Relaxed structures: P2/c InTaO4(010) on Ima2 Ca2Al2O5(010)

3 cells of InTaO4(010) on 1 of Ca2Al2O5(010), with [001] along [001]; the film is strained by +1.6% and −1.5% in the plane and +0.2% along its normal. The learned potential PET-MAD placed the film on the substrate, for up to three pairs of terminations. DFT then relaxed up to 6 Å on each side of the interface, with the rest of the substrate held and the rest of the film rigid, and the same atoms of each slab alone.

The interface (28 Al, 28 Ca, 24 In, 166 O and 24 Ta atoms), relaxed in r2SCAN+rVV10:
270
Lattice="5.2142 0 0 0 14.3772 0 0 0 56" pbc="T T F"
O 1.18 7.242 7.385
O 1.181 14.325 7.387
O 0.648 10.782 7.731
O 2.862 2.013 8.13
O 2.862 5.177 8.123
Ca 5.211 5.621 8.246
Al 2.284 10.78 8.16
Ca 5.212 1.569 8.258
Al 2.467 6.979 8.549
Ca 5.213 8.822 8.471
Ca 5.213 12.743 8.471
Al 2.467 0.213 8.55
O 2.881 9.244 8.655
O 2.881 12.314 8.658
Al 2.478 3.597 8.784
O 0.705 3.598 9.133
O 3.99 0.144 9.651
O 3.99 7.039 9.652
O 1.393 0.234 9.959
O 1.393 6.954 9.958
O 3.278 3.597 10.377
Al 5.033 3.596 10.711
O 0.16 9.209 10.82
O 0.159 12.358 10.82
Ca 2.641 8.728 10.969
Ca 2.642 12.837 10.968
Al 0.059 7.196 11.145
Al 0.059 14.366 11.146
Ca 2.648 1.59 11.31
Ca 2.646 5.601 11.311
O 0.1 2.046 11.457
O 0.103 5.143 11.461
Al 5.027 10.783 11.517
O 3.263 10.783 11.862
O 3.935 7.336 12.431
O 3.934 14.229 12.431
O 1.328 7.34 12.547
O 1.328 14.226 12.547
O 0.645 10.783 13.101
Al 2.401 10.783 13.433
O 2.733 2.027 13.539
O 2.733 5.162 13.539
Ca 0.016 1.544 13.706
Ca 0.016 5.645 13.706
Al 2.657 0 13.834
Al 2.657 7.189 13.834
Ca 0.016 8.732 13.962
Ca 0.016 12.834 13.962
O 2.733 9.216 14.13
O 2.733 12.35 14.13
Al 2.401 3.594 14.235
O 0.645 3.594 14.567
O 1.347 0.146 15.169
O 3.955 0.146 15.195
O 1.347 7.043 15.169
O 3.955 7.043 15.195
O 3.252 3.594 15.797
Al 5.008 3.594 16.128
O 0.126 9.216 16.234
O 0.126 12.35 16.234
Ca 2.623 8.732 16.401
Ca 2.623 12.834 16.401
Al 0.05 0 16.53
Al 0.05 7.189 16.53
Ca 2.623 1.544 16.658
Ca 2.623 5.645 16.658
O 0.126 2.027 16.825
O 0.126 5.162 16.825
Al 5.008 10.783 16.931
O 3.252 10.783 17.262
O 1.347 7.335 17.89
O 3.955 7.335 17.864
O 1.347 14.231 17.89
O 3.955 14.231 17.864
O 0.645 10.783 18.492
Al 2.401 10.783 18.824
O 2.733 2.027 18.93
O 2.733 5.162 18.93
Ca 0.016 1.544 19.097
Ca 0.016 5.645 19.097
Al 2.657 0 19.225
Al 2.657 7.189 19.225
Ca 0.016 8.732 19.353
Ca 0.016 12.834 19.353
O 2.733 9.216 19.521
O 2.733 12.35 19.521
Al 2.401 3.594 19.626
O 0.645 3.594 19.958
O 1.34 0.132 20.517
O 1.358 7.035 20.584
O 3.941 7.022 20.613
O 3.953 0.181 20.658
O 3.318 3.605 21.114
Al 5.029 3.631 21.615
O 0.16 9.182 21.575
O 0.062 12.295 21.613
Ca 2.574 8.687 21.662
Ca 2.704 12.823 21.745
Al 0.123 0.083 21.94
Al 0.038 7.173 21.93
Ca 2.731 1.637 22.135
O 0.205 5.25 22.227
Ca 2.631 5.5 22.166
O 0.265 2.057 22.275
Al 4.956 10.719 22.279
O 3.182 10.631 22.578
O 1.51 14.261 23.1
O 3.907 7.501 23.27
O 1.225 7.349 23.429
O 4.116 14.293 23.407
O 3.621 3.836 23.741
O 0.543 10.697 23.862
Al 2.296 10.767 24.09
Al 2.599 7.571 24.445
Al 2.62 14.117 24.474
Ca 5.011 5.416 24.639
Ca 0.159 1.614 24.693
O 2.858 12.272 24.665
Ca 5.166 12.66 24.886
Ca 5.147 8.785 24.988
O 2.425 9.278 25.075
O 2.98 1.547 25.164
Al 2.864 3.311 25.199
O 1.313 4.017 25.484
O 3.099 6.413 25.561
O 1.304 14.13 25.66
O 3.818 3.924 26.656
O 0.445 6.804 26.656
O 0.594 11.378 26.863
O 4.043 13.633 26.869
O 0.425 1.795 27.021
O 4.142 9.079 27.023
In 2.117 5.412 27.085
In 2.257 0.571 27.259
In 2.309 10.144 27.324
Ta 4.816 3.021 28.072
Ta 4.829 7.704 28.109
Ta 4.918 12.552 28.101
O 3.166 1.948 28.515
O 1.186 4.118 28.493
O 3.207 6.678 28.474
O 1.311 8.766 28.49
O 3.275 11.497 28.54
O 1.295 13.607 28.594
O 0.594 6.708 29.65
O 0.549 2.002 29.706
O 3.821 4.063 29.652
O 3.879 8.774 29.712
O 0.665 11.472 29.699
O 3.919 13.579 29.699
Ta 2.212 2.988 30.087
Ta 2.248 7.755 30.096
Ta 2.265 12.563 30.125
In 4.849 0.59 30.979
In 4.841 5.356 30.977
In 4.853 10.157 30.983
O 3.012 1.76 31.278
O 1.437 4.223 31.3
O 3.03 6.515 31.286
O 1.447 8.976 31.288
O 3.047 11.308 31.315
O 1.46 13.793 31.312
O 0.425 1.734 32.682
O 4.058 4.212 32.684
O 0.425 6.526 32.682
O 4.058 9.004 32.684
O 0.425 11.318 32.682
O 4.058 13.796 32.684
In 2.239 0.573 32.995
In 2.239 5.366 32.995
In 2.239 10.158 32.995
Ta 4.848 2.97 33.879
Ta 4.848 7.763 33.879
Ta 4.848 12.555 33.879
O 3.207 1.935 34.29
O 1.273 4.007 34.294
O 3.207 6.727 34.29
O 1.273 8.8 34.294
O 3.207 11.52 34.29
O 1.273 13.592 34.294
O 0.601 1.933 35.47
O 3.881 4.006 35.471
O 0.601 6.725 35.47
O 3.881 8.799 35.471
O 0.601 11.518 35.47
O 3.881 13.591 35.471
Ta 2.241 2.971 35.884
Ta 2.241 7.764 35.884
Ta 2.241 12.556 35.884
In 4.846 0.575 36.768
In 4.846 5.367 36.768
In 4.846 10.159 36.768
O 3.032 1.731 37.078
O 1.451 4.211 37.08
O 3.032 6.524 37.078
O 1.451 9.003 37.08
O 3.032 11.316 37.078
O 1.451 13.796 37.08
O 0.425 1.734 38.475
O 4.058 4.212 38.477
O 0.425 6.526 38.475
O 4.058 9.004 38.477
O 0.425 11.318 38.475
O 4.058 13.796 38.477
In 2.239 0.573 38.788
In 2.239 5.366 38.788
In 2.239 10.158 38.788
Ta 4.848 2.97 39.672
Ta 4.848 7.763 39.672
Ta 4.848 12.555 39.672
O 3.207 1.935 40.083
O 1.273 4.007 40.087
O 3.207 6.727 40.083
O 1.273 8.8 40.087
O 3.207 11.52 40.083
O 1.273 13.592 40.087
O 0.601 1.933 41.263
O 3.881 4.006 41.264
O 0.601 6.725 41.263
O 3.881 8.799 41.264
O 0.601 11.518 41.263
O 3.881 13.591 41.264
Ta 2.241 2.971 41.676
Ta 2.241 7.764 41.676
Ta 2.241 12.556 41.676
In 4.846 0.575 42.561
In 4.846 5.367 42.561
In 4.846 10.159 42.561
O 3.032 1.731 42.87
O 1.451 4.211 42.872
O 3.032 6.524 42.87
O 1.451 9.003 42.872
O 3.032 11.316 42.87
O 1.451 13.796 42.872
O 0.426 1.733 44.248
O 4.055 4.211 44.248
O 0.426 6.526 44.248
O 4.055 9.004 44.248
O 0.426 11.318 44.248
O 4.055 13.796 44.248
In 2.239 0.574 44.591
In 2.239 5.366 44.591
In 2.239 10.159 44.591
Ta 4.846 2.971 45.422
Ta 4.846 7.763 45.422
Ta 4.846 12.555 45.422
O 3.221 1.938 45.865
O 1.256 4.007 45.869
O 3.221 6.73 45.865
O 1.256 8.799 45.869
O 3.221 11.522 45.865
O 1.256 13.592 45.869
O 0.65 1.921 47.016
O 3.829 4.026 47.015
O 0.65 6.713 47.016
O 3.829 8.818 47.015
O 0.65 11.506 47.016
O 3.829 13.61 47.015
Ta 2.24 2.973 47.532
Ta 2.24 7.765 47.532
Ta 2.24 12.558 47.532
In 4.846 0.576 48.153
In 4.846 5.368 48.153
In 4.846 10.161 48.153
O 3.232 1.82 48.643
O 1.251 4.127 48.644
O 3.232 6.612 48.643
O 1.251 8.92 48.644
O 3.232 11.405 48.643
O 1.251 13.712 48.644

The strained slab of P2/c InTaO4(010) alone (24 In, 96 O and 24 Ta atoms), relaxed in r2SCAN+rVV10:
144
Lattice="5.2142 0 0 0 14.3772 0 0 0 35.84" pbc="T T F"
O 0.612 1.806 7.045
O 3.854 4.106 7.045
O 0.612 6.598 7.045
O 3.854 8.898 7.045
O 0.612 11.39 7.045
O 3.854 13.691 7.045
In 2.233 0.559 7.524
In 2.233 5.351 7.524
In 2.233 10.144 7.524
Ta 4.84 2.956 8.16
Ta 4.84 7.748 8.16
Ta 4.84 12.54 8.16
O 3.25 1.897 8.682
O 1.215 4.014 8.682
O 3.25 6.689 8.682
O 1.215 8.807 8.682
O 3.25 11.482 8.682
O 1.215 13.599 8.682
O 0.607 1.92 9.823
O 3.858 3.991 9.824
O 0.607 6.712 9.823
O 3.858 8.784 9.824
O 0.607 11.504 9.823
O 3.858 13.576 9.824
Ta 2.233 2.955 10.267
Ta 2.233 7.747 10.267
Ta 2.233 12.54 10.267
In 4.84 0.559 11.108
In 4.84 5.352 11.108
In 4.84 10.144 11.108
O 3.025 1.718 11.447
O 1.441 4.193 11.447
O 3.025 6.51 11.447
O 1.441 8.985 11.447
O 3.025 11.303 11.447
O 1.442 13.778 11.447
O 0.418 1.718 12.825
O 4.051 4.196 12.827
O 0.418 6.51 12.825
O 4.051 8.988 12.827
O 0.418 11.303 12.825
O 4.051 13.781 12.827
In 2.232 0.558 13.138
In 2.232 5.35 13.138
In 2.232 10.143 13.138
Ta 4.84 2.955 14.022
Ta 4.84 7.747 14.022
Ta 4.84 12.54 14.022
O 3.2 1.919 14.433
O 1.266 3.992 14.437
O 3.2 6.712 14.433
O 1.266 8.784 14.437
O 3.2 11.504 14.433
O 1.266 13.576 14.437
O 0.593 1.917 15.613
O 3.873 3.991 15.614
O 0.593 6.71 15.613
O 3.873 8.783 15.614
O 0.593 11.502 15.613
O 3.873 13.575 15.614
Ta 2.233 2.956 16.026
Ta 2.233 7.748 16.026
Ta 2.233 12.541 16.026
In 4.839 0.559 16.911
In 4.839 5.351 16.911
In 4.839 10.144 16.911
O 3.025 1.716 17.221
O 1.444 4.196 17.223
O 3.025 6.508 17.221
O 1.444 8.988 17.223
O 3.025 11.3 17.221
O 1.444 13.78 17.223
O 0.418 1.718 18.617
O 4.051 4.196 18.62
O 0.418 6.51 18.617
O 4.051 8.988 18.62
O 0.418 11.303 18.617
O 4.051 13.781 18.62
In 2.232 0.558 18.931
In 2.232 5.35 18.931
In 2.232 10.143 18.931
Ta 4.84 2.955 19.815
Ta 4.84 7.747 19.815
Ta 4.84 12.54 19.815
O 3.2 1.919 20.226
O 1.266 3.992 20.23
O 3.2 6.712 20.226
O 1.266 8.784 20.23
O 3.2 11.504 20.226
O 1.266 13.576 20.23
O 0.593 1.917 21.406
O 3.873 3.991 21.407
O 0.593 6.71 21.406
O 3.873 8.783 21.407
O 0.593 11.502 21.406
O 3.873 13.575 21.407
Ta 2.233 2.956 21.819
Ta 2.233 7.748 21.819
Ta 2.233 12.541 21.819
In 4.839 0.559 22.703
In 4.839 5.351 22.703
In 4.839 10.144 22.703
O 3.025 1.716 23.013
O 1.444 4.196 23.015
O 3.025 6.508 23.013
O 1.444 8.988 23.015
O 3.025 11.3 23.013
O 1.444 13.78 23.015
O 0.419 1.718 24.39
O 4.048 4.196 24.391
O 0.419 6.51 24.39
O 4.048 8.988 24.391
O 0.419 11.303 24.39
O 4.048 13.78 24.391
In 2.232 0.558 24.733
In 2.232 5.351 24.733
In 2.232 10.143 24.733
Ta 4.839 2.955 25.565
Ta 4.839 7.747 25.565
Ta 4.839 12.54 25.565
O 3.213 1.922 26.008
O 1.249 3.991 26.012
O 3.213 6.715 26.008
O 1.249 8.784 26.012
O 3.213 11.507 26.008
O 1.249 13.576 26.012
O 0.643 1.905 27.159
O 3.821 4.01 27.158
O 0.643 6.698 27.159
O 3.821 8.803 27.158
O 0.643 11.49 27.159
O 3.821 13.595 27.158
Ta 2.233 2.957 27.675
Ta 2.233 7.75 27.675
Ta 2.233 12.542 27.675
In 4.839 0.56 28.296
In 4.839 5.353 28.296
In 4.839 10.145 28.296
O 3.225 1.804 28.786
O 1.243 4.112 28.787
O 3.225 6.597 28.786
O 1.243 8.904 28.787
O 3.225 11.389 28.786
O 1.243 13.697 28.787
